Relaxed structures from a DFT study of interstitial C at the coincidence interface of Al-terminated θ-CuAl2(001) with O-terminated α-quartz SiO2(0001)

They can include metastable forms and reference structures, such as a clean host or a free molecule. Learned potentials proposed many of the starting structures, and made any amorphous part.

A slab (Al60CCu30O60Si25, net moment 1.7 μB), relaxed in r2SCAN with the first 33 atoms held:
176
Lattice="6.0007 6.0007 0 -12.0015 6.0007 0 0 0 34.44" pbc="T T F"
Si 0.973 8.276 14.96
Si -8.948 5.575 15.169
Si -3.844 6.82 15.224
Si -0.735 3.488 15.343
Si -7.188 10.127 15.366
O -0.461 8.734 15.455
O -10.153 6.341 15.935
O -2.442 6.659 16.078
O 3.544 3.689 16.25
O -8.274 4.513 16.232
O -5.091 6.608 16.162
O 2.003 7.923 16.155
O 0.512 3.317 16.334
O -2.027 3.926 16.295
Al -1.923 8.589 16.326
O -5.868 10.186 16.315
Al -11.251 5.637 17.222
Cu -9.641 8.009 17.177
Al -3.192 2.905 17.411
Al -2.028 5.475 17.397
Cu 2.129 6.307 17.576
Al 0.736 4.32 17.81
Al -5.433 6.169 17.845
Al 3.356 4.197 17.956
Al -7.807 4.883 18.028
Cu -5.854 8.768 18.124
Cu 0.384 1.928 18.578
Cu -5.693 3.621 18.627
Al 4.371 6.695 18.581
Al -0.073 6.829 18.58
Al -7.758 7.617 18.769
Cu -3.624 4.786 19.001
Al -4.044 9.908 18.999
O -8.611 7.8 6.537
O -3.505 9.715 6.499
O -0.245 0.693 6.579
O -3.261 3.973 6.571
O 1.536 5.705 6.675
O -10.894 6.518 7.419
O -6.268 7.829 7.606
O -2.166 4.122 7.748
O 2.664 5.833 7.82
Si -4.077 9.253 7.904
Si -7.909 7.766 7.987
Si -3.748 4.03 8.113
O -5.754 9.1 8.078
Si -0.336 0.579 8.188
Si 1.136 5.423 8.216
O -3.46 7.805 8.329
O -4.451 5.33 8.737
O -4.345 2.748 8.842
O 0.852 3.965 8.791
O -8.236 6.418 8.815
O 5.195 5.302 8.984
O -8.242 8.997 8.994
O -0.685 1.843 9.107
O 0.286 6.515 9.056
O -3.822 10.295 9.144
Si -3.895 6.704 9.399
Si -0.03 3.113 9.839
Si -7.515 10.151 9.837
Si -8.954 5.437 9.857
Si 0.895 7.781 9.876
O -2.594 6.33 10.29
O -1.214 4.037 10.406
O -5.056 7.263 10.377
O 3.326 4.897 10.691
O -0.262 8.588 10.652
O -7.799 4.747 10.753
O -9.934 6.255 10.873
O 1.95 7.184 10.941
O -6.458 9.518 10.895
O 0.882 2.595 11.075
Si -1.938 5.209 11.224
Si -5.687 8.237 11.476
Si -6.909 3.724 11.59
Si 2.694 5.965 11.696
Si -10.466 7.373 11.903
O -3.107 4.444 12.046
O -0.882 5.972 12.18
O -5.74 4.554 12.348
O -6.723 7.332 12.339
O -4.511 8.784 12.453
O 1.608 5.117 12.573
O 3.807 6.694 12.604
O -1.877 9.012 12.705
O -9.251 7.946 12.83
O 0.416 0.739 12.905
Si -4.313 4.62 13.086
Si 0.268 5.689 13.272
Si -3.317 9.238 13.384
Si -7.779 7.762 13.475
Si -1.005 0.797 13.672
O -4.026 6.045 13.836
O -9.486 4.76 13.883
O 0.76 7.035 13.975
O -7.144 9.104 14.12
O -4.252 3.469 14.194
O -0.401 4.702 14.353
O -1.113 2.177 14.514
O -7.86 6.65 14.663
O 4.765 5.63 14.764
O -3.393 8.397 14.84
Cu -1.887 8.475 18.883
Cu -9.754 6.35 19.196
Cu -1.034 4.282 19.503
Cu -4.1 7.4 19.551
Cu 2.035 7.701 19.573
Cu -7.016 10.365 19.701
Al -2.123 6.324 20.636
Al 0.969 5.437 20.737
Al -0.181 2.305 20.889
Al 2.878 3.503 20.909
Al -5.111 5.409 20.884
Al -6.024 8.341 20.869
Al -0.099 8.418 20.882
Al -3.093 3.5 21.015
Al 3.916 6.322 21.077
Al -7.956 6.38 21.072
Al -2.897 9.223 21.127
Al -4.902 11.17 21.15
Cu -10.08 7.386 21.896
Cu -1.014 4.415 21.981
Cu 1.924 7.403 22.029
Cu -7.005 4.382 22.112
Cu -4.052 7.328 22.128
Cu -7.02 10.333 22.132
Al -2.007 2.348 23.243
Al 1.021 3.414 23.166
Al -3.055 5.34 23.229
Al -0.078 6.426 23.203
Al -8.028 8.314 23.242
Al -0.099 0.432 23.267
Al -4.985 3.441 23.267
Al -9.084 5.313 23.321
Al 2.891 5.311 23.326
Al -6.071 6.425 23.334
Al -1.971 8.306 23.412
Al -4.994 9.371 23.352
Cu -0.998 4.377 24.383
Cu -10.055 7.377 24.413
Cu -7.008 4.405 24.532
Cu 1.966 7.38 24.459
Cu -7.045 10.355 24.519
Cu -4.042 7.346 24.567
Al -3.084 3.473 25.536
Al -0.081 2.335 25.58
Al 2.904 3.413 25.643
Al 1.008 5.343 25.587
Al -1.928 6.426 25.589
Al -7.986 6.467 25.649
Al 4.011 6.449 25.658
Al -0.032 8.369 25.657
Al -3.146 9.439 25.695
Al -5.014 11.366 25.651
Al -4.979 5.384 25.815
Al -6.077 8.342 25.775
Cu -1.049 4.373 26.838
Cu -7.136 4.349 26.923
Cu -10.039 7.411 26.893
Cu 1.984 7.47 26.962
Cu -7.073 10.417 26.97
Cu -4.037 7.417 27.071
Al -4.861 3.618 27.805
Al -1.812 8.251 27.839
Al -0.083 0.476 27.907
Al -1.915 2.333 27.864
Al 0.995 3.45 27.86
Al 2.817 5.318 27.867
Al -7.983 8.324 27.916
Al -4.932 9.603 27.93
Al -9.085 5.418 27.963
Al 0.059 6.309 27.96
C -4.547 5.559 28.096
Al -2.597 5.645 28.144
Al -6.305 6.365 28.171

A slab (Al60CCu30O60Si25, net moment 1.7 μB), relaxed in r2SCAN with the first 33 atoms held:
176
Lattice="6.0007 6.0007 0 -12.0015 6.0007 0 0 0 34.44" pbc="T T F"
Si 0.973 8.276 14.96
Si -8.948 5.575 15.169
Si -3.844 6.82 15.224
Si -0.735 3.488 15.343
Si -7.188 10.127 15.366
O -0.461 8.734 15.455
O -10.153 6.341 15.935
O -2.442 6.659 16.078
O 3.544 3.689 16.25
O -8.274 4.513 16.232
O -5.091 6.608 16.162
O 2.003 7.923 16.155
O 0.512 3.317 16.334
O -2.027 3.926 16.295
Al -1.923 8.589 16.326
O -5.868 10.186 16.315
Al -11.251 5.637 17.222
Cu -9.641 8.009 17.177
Al -3.192 2.905 17.411
Al -2.028 5.475 17.397
Cu 2.129 6.307 17.576
Al 0.736 4.32 17.81
Al -5.433 6.169 17.845
Al 3.356 4.197 17.956
Al -7.807 4.883 18.028
Cu -5.854 8.768 18.124
Cu 0.384 1.928 18.578
Cu -5.693 3.621 18.627
Al 4.371 6.695 18.581
Al -0.073 6.829 18.58
Al -7.758 7.617 18.769
Cu -3.624 4.786 19.001
Al -4.044 9.908 18.999
O -8.609 7.804 6.536
O -3.501 9.715 6.499
O -0.251 0.685 6.576
O -3.263 3.975 6.569
O 1.546 5.707 6.675
O -10.897 6.519 7.414
O -6.266 7.832 7.606
O -2.167 4.128 7.745
O 2.67 5.835 7.823
Si -4.074 9.255 7.903
Si -7.908 7.771 7.985
Si -3.748 4.033 8.112
O -5.752 9.104 8.078
Si -0.337 0.581 8.186
Si 1.141 5.425 8.216
O -3.459 7.807 8.33
O -4.453 5.332 8.736
O -4.342 2.751 8.843
O 0.856 3.967 8.79
O -8.238 6.423 8.814
O 5.202 5.307 8.992
O -8.239 9.002 8.992
O -0.686 1.85 9.098
O 0.29 6.518 9.054
O -3.82 10.297 9.143
Si -3.896 6.706 9.399
Si -0.029 3.115 9.836
Si -7.514 10.154 9.838
Si -8.952 5.439 9.856
Si 0.896 7.783 9.875
O -2.596 6.332 10.291
O -1.211 4.042 10.404
O -5.058 7.265 10.376
O -7.793 4.749 10.749
O 3.325 4.899 10.69
O -0.262 8.588 10.65
O -9.931 6.253 10.876
O 1.95 7.186 10.942
O -6.46 9.519 10.897
O 0.882 2.593 11.071
Si -1.938 5.21 11.224
Si -5.687 8.237 11.476
Si -6.907 3.725 11.588
Si 2.693 5.965 11.696
Si -10.465 7.374 11.903
O -3.103 4.443 12.047
O -0.883 5.974 12.181
O -5.737 4.554 12.346
O -6.723 7.332 12.34
O -4.511 8.783 12.452
O 1.606 5.117 12.572
O 3.805 6.693 12.607
O -1.877 9.015 12.703
O -9.252 7.948 12.83
O 0.415 0.741 12.904
Si -4.312 4.619 13.085
Si 0.267 5.69 13.271
Si -3.317 9.238 13.384
Si -7.78 7.762 13.475
Si -1.005 0.797 13.672
O -4.025 6.044 13.836
O -9.487 4.76 13.883
O 0.761 7.034 13.977
O -7.144 9.104 14.12
O -4.252 3.468 14.194
O -0.401 4.701 14.352
O -1.113 2.176 14.515
O -7.861 6.65 14.663
O 4.766 5.63 14.765
O -3.392 8.397 14.839
Cu -1.885 8.475 18.869
Cu -9.759 6.348 19.187
Cu -1.036 4.245 19.509
Cu -4.074 7.396 19.524
Cu 2.038 7.691 19.581
Cu -7.037 10.338 19.708
Al -2.1 6.298 20.62
Al 0.939 5.422 20.746
Al -5.123 5.411 20.849
Al -6.015 8.324 20.84
Al -0.198 2.266 20.901
Al 2.86 3.489 20.939
Al -0.111 8.37 20.885
Al -3.109 3.498 21.028
Al 3.898 6.274 21.076
Al -7.963 6.37 21.058
Al -2.895 9.236 21.113
Al -4.922 11.161 21.138
Cu -10.092 7.355 21.895
Cu -1.018 4.367 22.006
Cu 1.924 7.386 22.032
Cu -6.989 4.364 22.08
Cu -4.031 7.313 22.067
Cu -7.021 10.296 22.152
Al 1.013 3.363 23.202
Al -3.041 5.321 23.22
Al -0.072 6.38 23.204
Al -8.059 8.275 23.233
Al -0.105 0.378 23.294
Al -2 2.3 23.259
Al -4.988 3.429 23.284
Al -9.071 5.296 23.312
Al 2.885 5.255 23.336
Al -6.074 6.401 23.287
Al -4.975 9.361 23.307
Al -1.934 8.294 23.37
Cu -1.022 4.342 24.419
Cu -10.079 7.322 24.438
Cu 1.951 7.352 24.44
Cu -7.022 4.368 24.526
Cu -4.018 7.332 24.461
Cu -7.053 10.293 24.56
Al -0.108 2.268 25.591
Al -3.11 3.423 25.59
Al 1.008 5.288 25.601
Al -8.031 6.432 25.622
Al -1.956 6.404 25.608
Al 3.986 6.372 25.645
Al -6.061 8.296 25.647
Al 2.877 3.325 25.661
Al -5.015 5.338 25.707
Al -0.077 8.334 25.663
Al -3.094 9.415 25.655
Al -5.032 11.263 25.7
Cu -1.05 4.361 26.863
Cu -10.09 7.31 26.944
Cu -3.995 7.333 26.88
Cu 1.947 7.352 26.901
Cu -7.053 4.446 27.019
Cu -7.078 10.235 27.054
Al 2.769 5.279 27.844
Al -6.283 6.7 27.789
Al -0.225 0.439 27.867
Al -2.016 2.337 27.872
Al -4.929 3.449 27.899
Al 0.875 3.37 27.907
Al -9.26 5.171 27.875
Al -3.093 5.273 27.864
Al -0.149 6.45 27.862
Al -1.991 8.316 27.917
Al -4.946 9.226 28.207
Al -8.596 8.628 28.306
C -6.706 8.499 28.502

A slab (Al60CCu30O60Si25, net moment 1.7 μB), relaxed in r2SCAN with the first 33 atoms held:
176
Lattice="6.0007 6.0007 0 -12.0015 6.0007 0 0 0 34.44" pbc="T T F"
Si 0.973 8.276 14.96
Si -8.948 5.575 15.169
Si -3.844 6.82 15.224
Si -0.735 3.488 15.343
Si -7.188 10.127 15.366
O -0.461 8.734 15.455
O -10.153 6.341 15.935
O -2.442 6.659 16.078
O 3.544 3.689 16.25
O -8.274 4.513 16.232
O -5.091 6.608 16.162
O 2.003 7.923 16.155
O 0.512 3.317 16.334
O -2.027 3.926 16.295
Al -1.923 8.589 16.326
O -5.868 10.186 16.315
Al -11.251 5.637 17.222
Cu -9.641 8.009 17.177
Al -3.192 2.905 17.411
Al -2.028 5.475 17.397
Cu 2.129 6.307 17.576
Al 0.736 4.32 17.81
Al -5.433 6.169 17.845
Al 3.356 4.197 17.956
Al -7.807 4.883 18.028
Cu -5.854 8.768 18.124
Cu 0.384 1.928 18.578
Cu -5.693 3.621 18.627
Al 4.371 6.695 18.581
Al -0.073 6.829 18.58
Al -7.758 7.617 18.769
Cu -3.624 4.786 19.001
Al -4.044 9.908 18.999
O -8.608 7.802 6.536
O -3.505 9.715 6.499
O -0.248 0.689 6.578
O -3.262 3.975 6.57
O 1.54 5.704 6.675
O -10.896 6.521 7.418
O -6.268 7.829 7.606
O -2.166 4.125 7.747
O 2.667 5.832 7.821
Si -4.076 9.253 7.903
Si -7.909 7.768 7.986
Si -3.748 4.031 8.113
O -5.754 9.101 8.079
Si -0.337 0.58 8.188
Si 1.139 5.422 8.217
O -3.46 7.805 8.328
O -4.452 5.33 8.738
O -4.344 2.748 8.841
O 0.854 3.964 8.791
O -8.238 6.421 8.814
O 5.2 5.304 8.989
O -8.241 8.999 8.992
O -0.689 1.847 9.103
O 0.289 6.515 9.057
O -3.821 10.294 9.144
Si -3.896 6.704 9.399
Si -0.031 3.113 9.838
Si -7.515 10.152 9.837
Si -8.953 5.437 9.857
Si 0.897 7.781 9.876
O -2.596 6.332 10.291
O -1.212 4.04 10.405
O -5.057 7.264 10.376
O -7.795 4.747 10.75
O 3.325 4.898 10.689
O -0.261 8.587 10.651
O -9.933 6.252 10.876
O 1.951 7.186 10.941
O -6.46 9.518 10.896
O 0.88 2.592 11.073
Si -1.938 5.21 11.224
Si -5.687 8.237 11.476
Si -6.907 3.724 11.588
Si 2.694 5.965 11.696
Si -10.466 7.372 11.903
O -3.104 4.444 12.047
O -0.883 5.974 12.181
O -5.738 4.554 12.346
O -6.722 7.332 12.341
O -4.511 8.784 12.451
O 1.607 5.117 12.571
O 3.807 6.692 12.606
O -1.876 9.013 12.703
O -9.251 7.947 12.829
O 0.416 0.739 12.906
Si -4.312 4.619 13.085
Si 0.268 5.689 13.271
Si -3.317 9.238 13.383
Si -7.779 7.762 13.475
Si -1.005 0.797 13.673
O -4.026 6.045 13.836
O -9.485 4.76 13.882
O 0.762 7.034 13.977
O -7.145 9.105 14.12
O -4.252 3.468 14.193
O -0.4 4.702 14.352
O -1.113 2.177 14.515
O -7.861 6.651 14.663
O 4.765 5.631 14.767
O -3.392 8.396 14.838
Cu -1.882 8.473 18.867
Cu -9.748 6.347 19.182
Cu -1.047 4.261 19.497
Cu -4.092 7.402 19.541
Cu 2.035 7.682 19.589
Cu -7.014 10.364 19.688
Al -2.114 6.322 20.622
Al 0.946 5.426 20.747
Al -6.025 8.34 20.847
Al -0.194 2.285 20.899
Al 2.884 3.505 20.916
Al -5.127 5.418 20.865
Al -0.11 8.405 20.881
Al -3.128 3.494 21.034
Al 3.9 6.307 21.073
Al -7.958 6.376 21.069
Al -2.874 9.23 21.105
Al -4.894 11.177 21.14
Cu -10.078 7.382 21.905
Cu -1.039 4.386 21.976
Cu -6.998 4.378 22.113
Cu -4.05 7.332 22.084
Cu 1.91 7.388 22.058
Cu -7.008 10.332 22.113
Al 1.005 3.389 23.177
Al -3.078 5.33 23.219
Al -0.096 6.395 23.183
Al -8.031 8.31 23.232
Al -0.085 0.427 23.278
Al -2.011 2.305 23.263
Al -5.002 3.414 23.311
Al -9.069 5.32 23.33
Al 2.888 5.285 23.313
Al -6.083 6.415 23.318
Al -4.972 9.383 23.311
Al -1.957 8.299 23.392
Cu -1.042 4.361 24.373
Cu -7.024 4.368 24.548
Cu 1.962 7.343 24.497
Cu -10.048 7.367 24.463
Cu -4.037 7.352 24.489
Cu -7.012 10.347 24.492
Al 0.973 5.31 25.532
Al -0.056 2.345 25.626
Al -3.09 3.411 25.584
Al 2.928 3.431 25.579
Al -1.963 6.4 25.595
Al 4.032 6.403 25.642
Al -4.965 11.329 25.645
Al -4.971 5.31 25.682
Al -7.987 6.446 25.669
Al -6.065 8.322 25.682
Al -0.049 8.284 25.722
Al -3.063 9.407 25.717
Cu -1.04 4.338 26.805
Cu -4.01 7.357 26.944
Cu -7.003 10.392 26.942
Cu -7.018 4.35 27.005
Cu 1.963 7.243 27.006
Cu -10.012 7.485 26.987
Al 1.251 3.775 27.714
Al -1.95 2.363 27.827
Al 0.007 0.473 27.905
Al -4.831 3.494 27.868
Al -9.12 5.333 27.915
Al -2.993 5.326 27.915
Al -6.102 6.449 27.916
Al -1.861 8.169 27.886
Al -7.897 8.319 27.893
Al -4.913 9.451 27.906
Al -0.138 6.23 28.161
Al 3.508 5.708 28.32
C 1.628 5.554 28.51

A slab (Al60CCu30O60Si25, net moment 1.7 μB), relaxed in r2SCAN with the first 33 atoms held:
176
Lattice="6.0007 6.0007 0 -12.0015 6.0007 0 0 0 34.44" pbc="T T F"
Si 0.973 8.276 14.96
Si -8.948 5.575 15.169
Si -3.844 6.82 15.224
Si -0.735 3.488 15.343
Si -7.188 10.127 15.366
O -0.461 8.734 15.455
O -10.153 6.341 15.935
O -2.442 6.659 16.078
O 3.544 3.689 16.25
O -8.274 4.513 16.232
O -5.091 6.608 16.162
O 2.003 7.923 16.155
O 0.512 3.317 16.334
O -2.027 3.926 16.295
Al -1.923 8.589 16.326
O -5.868 10.186 16.315
Al -11.251 5.637 17.222
Cu -9.641 8.009 17.177
Al -3.192 2.905 17.411
Al -2.028 5.475 17.397
Cu 2.129 6.307 17.576
Al 0.736 4.32 17.81
Al -5.433 6.169 17.845
Al 3.356 4.197 17.956
Al -7.807 4.883 18.028
Cu -5.854 8.768 18.124
Cu 0.384 1.928 18.578
Cu -5.693 3.621 18.627
Al 4.371 6.695 18.581
Al -0.073 6.829 18.58
Al -7.758 7.617 18.769
Cu -3.624 4.786 19.001
Al -4.044 9.908 18.999
O -8.609 7.801 6.537
O -3.5 9.713 6.499
O -0.25 0.678 6.574
O -3.268 3.974 6.568
O 1.545 5.707 6.673
O -10.896 6.511 7.412
O -6.266 7.832 7.607
O -2.167 4.129 7.74
O 2.671 5.836 7.82
Si -4.073 9.253 7.903
Si -7.907 7.769 7.986
Si -3.747 4.032 8.113
O -5.75 9.104 8.078
Si -0.335 0.578 8.185
Si 1.142 5.426 8.214
O -3.458 7.805 8.33
O -4.452 5.331 8.738
O -4.336 2.749 8.847
O 0.857 3.969 8.79
O -8.237 6.422 8.814
O 5.201 5.307 8.995
O -8.238 9.001 8.992
O -0.682 1.85 9.093
O 0.29 6.519 9.052
O -3.817 10.294 9.144
Si -3.895 6.704 9.4
Si -0.028 3.115 9.834
Si -7.514 10.152 9.839
Si -8.951 5.438 9.857
Si 0.898 7.782 9.876
O -2.595 6.33 10.292
O -1.212 4.039 10.401
O -5.057 7.264 10.376
O -0.261 8.588 10.649
O 3.324 4.896 10.692
O -7.793 4.75 10.751
O -9.932 6.252 10.875
O 1.947 7.181 10.944
O -6.459 9.517 10.898
O 0.881 2.592 11.07
Si -1.936 5.208 11.223
Si -5.686 8.236 11.477
Si -6.906 3.725 11.588
Si 2.694 5.963 11.698
Si -10.465 7.373 11.902
O -3.1 4.442 12.049
O -0.879 5.971 12.178
O -5.735 4.553 12.345
O -6.721 7.33 12.342
O -4.509 8.783 12.452
O 1.61 5.115 12.577
O 3.808 6.693 12.605
O -1.875 9.014 12.704
O -9.25 7.947 12.828
O 0.417 0.741 12.905
Si -4.31 4.619 13.086
Si 0.269 5.689 13.272
Si -3.315 9.238 13.384
Si -7.779 7.762 13.475
Si -1.004 0.797 13.672
O -4.024 6.045 13.836
O -9.486 4.76 13.883
O 0.761 7.034 13.976
O -7.144 9.104 14.12
O -4.252 3.468 14.194
O -0.402 4.703 14.353
O -1.113 2.177 14.514
O -7.861 6.651 14.663
O 4.766 5.63 14.765
O -3.391 8.397 14.84
Cu -1.879 8.474 18.872
Cu -9.757 6.35 19.184
Cu -1.038 4.275 19.513
Cu -4.083 7.401 19.529
Cu 2.042 7.689 19.588
Cu -7.022 10.361 19.688
Al -2.119 6.314 20.623
Al 0.948 5.429 20.76
Al -6.016 8.341 20.839
Al -0.198 2.303 20.896
Al 2.87 3.499 20.912
Al -5.123 5.422 20.855
Al -0.1 8.383 20.887
Al -3.102 3.506 21.033
Al 3.9 6.306 21.076
Al -7.958 6.379 21.056
Al -2.888 9.227 21.113
Al -4.905 11.165 21.142
Cu -10.088 7.378 21.883
Cu -1.026 4.4 22.015
Cu -6.992 4.372 22.078
Cu -4.042 7.32 22.084
Cu 1.92 7.396 22.052
Cu -7.022 10.322 22.11
Al 1.006 3.395 23.19
Al -0.061 6.391 23.243
Al -8.037 8.302 23.221
Al -0.112 0.415 23.254
Al -2.006 2.335 23.279
Al -4.981 3.432 23.294
Al -9.073 5.304 23.296
Al -3.059 5.331 23.256
Al 2.884 5.274 23.335
Al -6.081 6.419 23.301
Al -5.005 9.358 23.331
Al -1.96 8.27 23.372
Cu -1.027 4.365 24.443
Cu -10.057 7.349 24.403
Cu -7.03 4.364 24.5
Cu -4.041 7.353 24.507
Cu 1.975 7.353 24.474
Cu -7.04 10.33 24.502
Al -0.104 2.293 25.568
Al -3.102 3.435 25.644
Al 1.027 5.281 25.645
Al -1.998 6.398 25.644
Al -0.072 8.284 25.637
Al -3.092 9.436 25.638
Al -4.992 11.319 25.599
Al 2.959 3.335 25.655
Al -5.029 5.367 25.696
Al -8.003 6.419 25.674
Al 4.015 6.367 25.66
Al -6.092 8.305 25.738
Cu -10.064 7.35 26.838
Cu -7.039 4.343 26.902
Cu -1.045 4.346 26.916
Cu 1.976 7.349 26.954
Cu -4.069 7.421 26.991
Cu -7 10.325 26.982
Al -1.887 2.218 27.837
Al -0.018 0.387 27.915
Al 1.006 3.37 27.874
Al -4.962 3.461 27.879
Al 2.862 5.218 27.887
Al -3.117 5.309 27.904
Al -0.139 6.434 27.874
Al -1.959 8.318 27.904
Al -4.71 9.708 27.859
Al -5.995 6.325 28.106
Al -8.143 8.423 28.096
Al -8.848 5.586 28.318
C -7.576 6.853 29.034
